Relaxed surfaces of CsPt4InSn4 (P-6m2)

Miller indices refer to the conventional cell with roughly a = 4.2 Å, c = 17.1 Å. A slab's termination, or an adsorbate's site, needn't be the most stable one. Unless it was free, the lattice is the bulk crystal's, which may come from another functional.

A (0001) slab (2 Cs, 2 In, 8 Pt and 8 Sn atoms), relaxed in r2SCAN+rVV10:
20
Lattice="4.0672 0 0 0 7.0445 0 0 0 33.4737" pbc="T T F"
Cs 0 7.037 8.376
Sn 2.034 5.808 11.143
Sn 0 2.417 11.17
Pt 0 7.031 12.483
Pt 2.034 3.536 12.575
Sn 2.034 1.162 13.942
Sn 0 4.708 14.004
Pt 0 0.024 15.328
Pt 2.034 3.499 15.375
In 2.034 5.87 16.706
In 0 2.348 16.767
Pt 2.034 3.546 18.145
Pt 0 7.021 18.098
Sn 2.034 1.186 19.47
Sn 0 4.685 19.531
Pt 0 0.014 20.898
Pt 2.034 3.509 20.99
Sn 0 2.285 22.331
Sn 2.034 5.939 22.303
Cs 2.034 3.515 25.098

A (10-10) slab (3 Cs, 3 In, 12 Pt and 12 Sn atoms), relaxed in r2SCAN+rVV10 with the first 10 atoms held:
30
Lattice="4.0672 0 0 0 17.0937 0 0 0 25.7727" pbc="T T F"
Sn 2.034 5.785 11.712
Sn 2.034 11.309 11.712
Cs 0 0 12.886
Pt 0 4.342 12.886
Pt 0 7.162 12.886
Pt 0 9.932 12.886
Pt 0 12.752 12.886
Sn 2.034 2.988 14.06
In 2.034 8.547 14.06
Sn 2.034 14.106 14.06
Sn 0 5.687 8.446
Sn 0 11.407 8.446
Cs 2.034 0 8.72
Pt 2.034 7.188 9.334
Pt 2.034 9.906 9.334
Pt 2.034 4.288 9.509
Pt 2.034 12.806 9.509
In 0 8.547 10.538
Sn 0 2.878 10.567
Sn 0 14.216 10.567
Sn 0 5.797 15.223
Sn 0 11.297 15.223
Pt 2.034 4.366 16.353
Pt 2.034 7.126 16.401
Pt 2.034 9.968 16.401
Pt 2.034 12.728 16.353
Cs 2.034 0 17.117
In 0 8.547 17.349
Sn 0 3.253 17.497
Sn 0 13.841 17.497

A (11-22) slab (6 Cs, 6 In, 24 Pt and 24 Sn atoms), relaxed in r2SCAN+rVV10 with the first 24 atoms held:
60
Lattice="7.0445 0 0 0 17.5709 0 0 0 28.8452" pbc="T T F"
Sn 2.348 1.965 12.147
Pt 3.522 11.935 12.428
Pt 0 3.282 12.46
Sn 5.87 13.252 12.742
Sn 4.696 4.686 12.794
Pt 0 6.026 13.113
In 2.348 7.373 13.433
Cs 3.522 16.159 13.433
Pt 0 8.721 13.754
Sn 5.87 1.495 14.125
Sn 4.696 10.06 14.073
Pt 3.522 2.812 14.438
Pt 0 11.464 14.407
Sn 2.348 12.781 14.72
Sn 1.174 4.215 14.772
Pt 3.522 5.555 15.091
In 5.87 6.903 15.412
Cs 0 15.688 15.412
Pt 3.522 8.25 15.732
Sn 2.348 1.024 16.103
Sn 1.174 9.59 16.051
Pt 0 2.341 16.417
Pt 3.522 10.994 16.385
Sn 5.87 12.31 16.698
Sn 1.434 4.979 7.946
Cs 1.901 1.289 8.554
Sn 4.668 5.814 8.754
Pt 0.109 6.905 9.208
Cs 5.583 15.159 9.41
Pt 6.466 4.025 9.488
In 2.295 8.42 9.483
Pt 6.948 9.607 9.816
Sn 4.599 10.95 9.929
Pt 3.703 3.829 10.469
Sn 2.252 13.291 10.537
Sn 5.496 1.814 10.634
Pt 6.925 12.234 10.567
Sn 1.338 5.098 10.98
Pt 3.541 6.59 11.11
In 5.895 7.826 11.455
Pt 3.534 9.232 11.77
Sn 1.16 10.492 12.082
Sn 4.683 3.784 16.764
Pt 0.011 5.044 17.076
In 2.373 6.45 17.39
Pt 0.019 7.686 17.735
Sn 4.861 9.178 17.866
Sn 1.974 12.462 18.211
Sn 5.775 0.985 18.308
Pt 3.402 2.042 18.278
Pt 0.181 10.446 18.376
Sn 1.077 3.325 18.916
Pt 3.426 4.669 19.029
In 5.817 5.856 19.362
Pt 2.944 10.251 19.357
Cs 2.06 16.688 19.436
Pt 3.631 7.371 19.637
Sn 1.146 8.461 20.091
Cs 5.423 12.987 20.292
Sn 4.956 9.297 20.899

A (10-12) slab (4 Cs, 4 In, 16 Pt and 16 Sn atoms), relaxed in r2SCAN+rVV10 with the first 20 atoms held:
40
Lattice="4.0672 0 0 0 18.4883 0 0 0 31.4912" pbc="T T F"
Sn 2.034 18.119 12.552
Pt 0 3.937 13.057
Sn 0 11.252 13.532
Sn 2.034 8.219 13.551
Cs 2.034 14.462 13.585
Pt 0 6.498 14.112
Sn 0 1.769 14.703
In 2.034 4.771 14.67
Pt 0 9.106 15.187
Pt 2.034 18.476 15.239
Sn 0 16.777 15.809
Pt 2.034 2.595 16.313
Sn 0 6.877 16.808
Sn 2.034 9.91 16.788
Cs 0 13.12 16.841
Pt 2.034 5.156 17.369
In 0 3.429 17.927
Sn 2.034 0.427 17.96
Pt 2.034 7.764 18.443
Pt 0 17.134 18.495
Sn 0 4.677 8.22
Pt 2.034 2.886 8.767
Sn 0 1.337 9.303
Pt 2.034 5.424 9.792
Cs 0 16.287 9.912
Sn 0 9.601 10.467
Pt 2.034 7.873 10.825
In 0 6.145 11.443
Sn 2.034 3.162 11.453
Pt 0 1.327 11.998
Pt 2.034 10.444 12.023
Sn 2.034 15.639 19.091
Sn 0 9.412 19.305
Pt 0 1.18 19.562
Sn 2.034 5.335 20.067
Pt 0 6.956 20.481
Pt 0 3.79 20.63
In 2.034 2.086 21.008
Cs 2.034 12.172 21.032
Sn 2.034 8.278 21.571

A (20-21) slab (6 Cs, 6 In, 24 Pt and 24 Sn atoms), relaxed in r2SCAN+rVV10 with the first 25 atoms held:
60
Lattice="4.0672 0 0 2.0336 34.3683 0 0 0 28.3279" pbc="T T F"
Sn 4.067 19.495 11.991
Sn 2.034 10.648 12.26
Cs 2.034 33.646 12.269
In 4.067 25.024 12.561
Pt 4.067 3.597 12.714
Pt 4.067 6.402 13.003
Sn 4.067 30.554 13.13
Pt 4.067 9.158 13.287
Sn 2.034 22.156 13.446
Pt 4.067 11.963 13.576
Sn 2.034 2.13 13.743
Cs 4.067 16.282 14.021
Sn 2.034 27.651 14.012
In 2.034 7.66 14.313
Pt 4.067 20.6 14.466
Pt 4.067 23.406 14.755
Sn 2.034 13.189 14.882
Pt 4.067 26.161 15.039
Sn 4.067 4.792 15.197
Pt 4.067 28.967 15.328
Sn 2.034 19.134 15.495
Sn 4.067 10.287 15.764
Cs 4.067 33.285 15.773
In 2.034 24.663 16.064
Pt 2.034 3.236 16.217
Sn 4.067 5.682 8.182
Sn 4.067 11.12 8.988
Pt 2.034 4.116 9.219
Pt 2.034 6.871 9.444
Pt 2.034 9.538 9.753
Cs 2.034 16.733 9.86
Sn 4.067 22.438 10.106
Sn 4.067 2.773 10.192
Pt 2.034 12.378 10.234
Sn 4.067 28.025 10.695
In 4.067 8.046 10.816
Pt 2.034 20.945 11.056
Pt 2.034 23.788 11.217
Sn 4.067 13.668 11.422
Pt 2.034 26.475 11.482
Sn 2.034 5.201 11.677
Pt 2.034 29.297 11.924
Pt 2.034 5.986 16.502
Sn 2.034 30.311 16.498
Pt 2.034 8.825 16.783
Sn 4.067 21.786 16.932
Pt 2.034 11.582 17.035
Sn 4.067 1.955 17.202
Sn 4.067 27.218 17.527
In 4.067 7.321 17.586
Pt 2.034 20.242 17.927
Cs 2.034 15.862 18.185
Pt 2.034 22.98 18.241
Sn 4.067 12.581 18.277
Pt 2.034 25.804 18.563
Pt 2.034 28.597 18.599
Sn 4.067 19.05 18.981
Sn 4.067 30.244 19.043
In 4.067 24.271 19.334
Cs 2.034 33.293 19.865

A (30-32) slab (9 Cs, 9 In, 36 Pt and 36 Sn atoms), relaxed in r2SCAN+rVV10 with the first 39 atoms held:
90
Lattice="4.0672 0 0 0 51.7626 0 0 0 29.1441" pbc="T T F"
Sn 2.034 10.405 12.431
Sn 0 19.256 12.462
Pt 0 3.342 12.646
Pt 2.034 29.089 12.628
Sn 0 39.281 12.843
Sn 2.034 47.684 12.812
Pt 0 6.136 13.03
In 0 24.763 13.219
Cs 2.034 33.39 13.219
Pt 0 8.881 13.407
Sn 2.034 1.842 13.625
Sn 0 44.753 13.594
Pt 0 11.675 13.791
Pt 2.034 37.691 13.809
Sn 2.034 21.867 14.006
Sn 0 30.27 13.975
Pt 2.034 40.485 14.193
In 2.034 7.349 14.382
Cs 0 15.976 14.382
Pt 2.034 43.229 14.57
Sn 2.034 27.339 14.758
Sn 0 36.19 14.788
Pt 0 20.277 14.973
Pt 2.034 46.023 14.954
Sn 2.034 12.856 15.138
Sn 0 4.453 15.169
Pt 0 23.071 15.356
In 0 41.697 15.545
Cs 2.034 50.325 15.545
Pt 0 25.815 15.733
Sn 0 9.925 15.921
Sn 2.034 18.776 15.952
Pt 2.034 2.863 16.136
Pt 0 28.609 16.117
Sn 2.034 38.801 16.332
Sn 0 47.205 16.301
Pt 2.034 5.657 16.52
In 2.034 24.283 16.708
Cs 0 32.911 16.708
Sn 0 5.639 8.152
Pt 2.034 4.037 9.137
Sn 0 11.002 9.135
Sn 2.034 39.87 9.371
Pt 2.034 6.766 9.479
Pt 2.034 9.41 9.888
Sn 0 2.685 10.072
Cs 2.034 16.575 10.249
Sn 2.034 45.258 10.244
Pt 0 38.282 10.346
Pt 2.034 12.209 10.465
Sn 0 22.261 10.673
Pt 0 41.025 10.672
In 0 7.868 10.904
Pt 0 43.686 11.038
Sn 2.034 36.902 11.263
Cs 0 50.821 11.381
Sn 0 27.826 11.465
Pt 2.034 20.737 11.571
Pt 0 46.479 11.56
Sn 2.034 4.998 11.651
Sn 0 13.434 11.694
Pt 2.034 23.576 11.832
In 2.034 42.184 12.067
Pt 2.034 26.253 12.188
Pt 2.034 8.44 16.898
Sn 0 1.574 17.097
Sn 2.034 44.2 17.1
Pt 2.034 11.191 17.247
Sn 2.034 29.927 17.325
Pt 0 37.198 17.269
Sn 0 21.434 17.524
In 0 6.923 17.685
Pt 0 39.924 17.675
Pt 0 42.719 18.086
Sn 2.034 35.914 18.25
Sn 0 26.837 18.252
Pt 0 45.467 18.348
Pt 2.034 19.874 18.388
Sn 0 18.168 18.488
Cs 2.034 14.941 18.581
Sn 0 11.579 18.789
In 2.034 41.175 18.829
Pt 2.034 22.593 18.872
Sn 2.034 47.099 18.89
Pt 2.034 25.399 19.242
Pt 2.034 28.184 19.392
Cs 0 50.159 19.633
Sn 0 29.802 19.903
In 0 23.873 19.982
Cs 2.034 32.813 20.814

A (21-33) slab (8 Cs, 8 In, 32 Pt and 32 Sn atoms), relaxed in r2SCAN+rVV10 with the first 37 atoms held:
80
Lattice="10.7607 0 0 0.7686 17.554 0 0 0 28.2121" pbc="T T F"
Sn 3.843 9.902 12.04
Sn 10.761 4.219 12.079
Pt 2.306 2.713 12.183
Pt 6.149 8.46 12.158
Sn 1.537 12.726 12.244
Sn 4.612 1.294 12.307
In 8.455 7.01 12.275
Cs 9.992 15.737 12.492
Pt 2.306 5.46 12.825
Pt 6.149 11.206 12.8
Sn 10.761 9.599 13.336
Sn 6.918 3.917 13.376
Pt 9.223 2.41 13.479
Pt 2.306 8.157 13.455
Sn 8.455 12.423 13.54
Sn 0.769 0.991 13.603
In 4.612 6.707 13.572
Cs 6.149 15.434 13.788
Pt 9.223 5.157 14.121
Pt 2.306 10.903 14.096
Sn 6.918 9.296 14.632
Sn 3.074 3.614 14.672
Pt 5.38 2.107 14.776
Pt 9.223 7.854 14.751
Sn 4.612 12.12 14.837
Sn 7.686 0.688 14.9
In 0.769 6.404 14.868
Cs 2.306 15.131 15.084
Pt 5.38 4.854 15.417
Pt 9.223 10.6 15.393
Sn 3.074 8.993 15.929
Sn 9.992 3.311 15.968
Pt 5.38 7.551 16.048
Pt 1.537 1.805 16.072
Sn 0.769 11.817 16.133
Sn 3.843 0.386 16.196
In 7.686 6.101 16.165
Sn 4.812 4.325 8.069
Sn 0.919 5.292 8.32
Cs 5.048 0.502 8.596
Cs 1.918 14.698 8.931
Pt 2.509 3.36 9.129
Pt 3.287 6.301 9.085
Sn 7.86 4.584 9.511
Pt 3.073 8.997 9.622
Sn 0.815 10.417 9.557
Pt 10.342 3.289 9.665
In 5.465 7.721 9.67
Sn 1.248 1.21 10.094
Pt 9.944 6.112 10.196
Pt 3.022 11.717 10.311
Sn 5.489 12.497 10.562
Sn 7.685 10.27 10.683
Pt 9.926 8.747 10.825
Sn 8.55 1.69 10.928
Pt 6.198 3.014 10.918
Sn 3.948 4.505 11.016
In 1.503 7.303 10.962
Pt 6.236 5.789 11.462
Pt 10.026 11.468 11.583
Pt 1.531 4.482 16.684
Pt 5.383 10.268 16.728
Cs 9.285 14.87 16.716
Sn 9.979 8.7 17.069
Pt 8.393 1.581 17.238
Sn 6.053 2.991 17.326
In 3.748 5.824 17.317
Pt 1.421 7.143 17.505
Sn 7.649 11.551 17.46
Sn 10.69 0.474 17.601
Pt 8.342 4.238 17.927
Pt 1.541 9.86 17.878
Sn 3.42 11.748 17.874
Sn 6.338 8.301 18.488
Pt 8.624 6.872 18.641
Cs 5.413 14.785 18.609
In 10.708 5.172 18.705
Pt 8.53 9.644 19.048
Sn 10.856 8.211 19.811
Cs 10.843 12.108 20.161

A (10-11) slab (3 Cs, 3 In, 12 Pt and 12 Sn atoms), relaxed in r2SCAN+rVV10 with the first 13 atoms held:
30
Lattice="4.0672 0 0 2.0336 17.4528 0 0 0 27.2588" pbc="T T F"
Sn 2.034 4.481 11.64
Cs 2.034 16.031 11.622
Sn 4.067 12.868 12.169
Pt 4.067 2.831 12.498
Sn 2.034 9.892 12.755
Pt 4.067 5.593 13.068
Sn 2.034 1.268 13.375
Pt 4.067 8.306 13.627
Pt 4.067 11.068 14.196
In 2.034 6.712 14.497
Sn 4.067 3.77 15.09
Cs 4.067 15.32 15.072
Sn 2.034 12.157 15.619
Sn 4.067 5.287 8.217
Pt 2.034 3.64 9.085
Sn 4.067 10.608 9.459
Pt 2.034 6.359 9.587
Sn 4.067 2.201 9.908
Pt 2.034 8.988 10.132
Pt 2.034 11.741 10.847
In 4.067 7.423 11.057
Pt 2.034 2.107 15.92
Sn 4.067 9.105 16.216
Pt 2.034 4.8 16.504
Sn 4.067 0.749 16.801
Pt 2.034 7.562 17.102
Pt 2.034 10.287 17.544
In 4.067 5.973 17.737
Sn 4.067 11.871 18.202
Cs 2.034 14.882 19.138
